Computed properties of HgTl4P4Te (R3m)

This crystal was modelled from HgIn4P4S (R3m; itself a constructed crystal) by replacing S by Te, then replacing In by Tl.

How was it computed?
r2SCAN: meta-GGA DFT (our DFT code), gave the structure
PBEsol: plane-wave DFT (our DFT code), relaxed for itself
r2SCANh+SOC: hybrid DFT (our DFT code), relaxed for itself

Computing times, on virtual CPUs of a shared AMD EPYC server
Method | k-points | One run
r2SCAN (our DFT code) | 6×6×6 | 1.7 min on 1 CPU
r2SCAN (VASP) | 6×6×6 | not given
PBEsol (our DFT code) | 6×6×6 | 67 s on 1 CPU
MS0 (VASP) | 6×6×6 | not given
SCAN (VASP) | 6×6×6 | not given
HSE06 (our DFT code) | 6×6×6 | 92 s on 8 CPUs
r2SCANh+SOC (our DFT code) | 4×4×4 | 4.5 min on 16 CPUs
One run is the wall time to compute the 10-atom cell from scratch, at fixed geometry with those k-points, plus any analysis of its bands, orbitals and charges, which differs between methods. Semilocal runs correct the energies, forces and stresses of r2SCANh+SOC (our DFT code) for a coarse k-mesh, and a single run's time leaves them out.

The formation energy's elemental references include orthorhombic P. r2SCANh is a global hybrid on r2SCAN.

Where are the atoms?
Trigonal, R3m (No. 160, hexagonal axes), with a = 4.330 Å, c = 53.773 Å
P 3a (0, 0, 0.9493), 3a (0, 0, 0.7558), 3a (0, 0, 0.5515), 3a (0, 0, 0.1536)
Te 3a (0, 0, 0.3535)
Tl 3a (0, 0, 0.8049), 3a (0, 0, 0.6005), 3a (0, 0, 0.4075), 3a (0, 0, 0.2027)
Hg 3a (0, 0, 0.9951)

Hg has 1 P at 2.46 and 3 Te at 2.84 Å.

What does the calculation predict?
Property | r2SCAN | PBEsol | r2SCANh+SOC
Band gap (eV) | 0.00 | 0.00 | 0.15
Formation energy (eV/atom) | 0.094 | 0.152 | n/a
Volume per atom (Å³) | 29.10 | 28.53 | 28.36

It has no band gap in r2SCAN. It has none in HSE06 either.

What is known of its stability?
At 0 K, local-orbital LDA in the program CP2K finds no imaginary vibration at the zone centre. In r2SCAN it is unstable against its elements.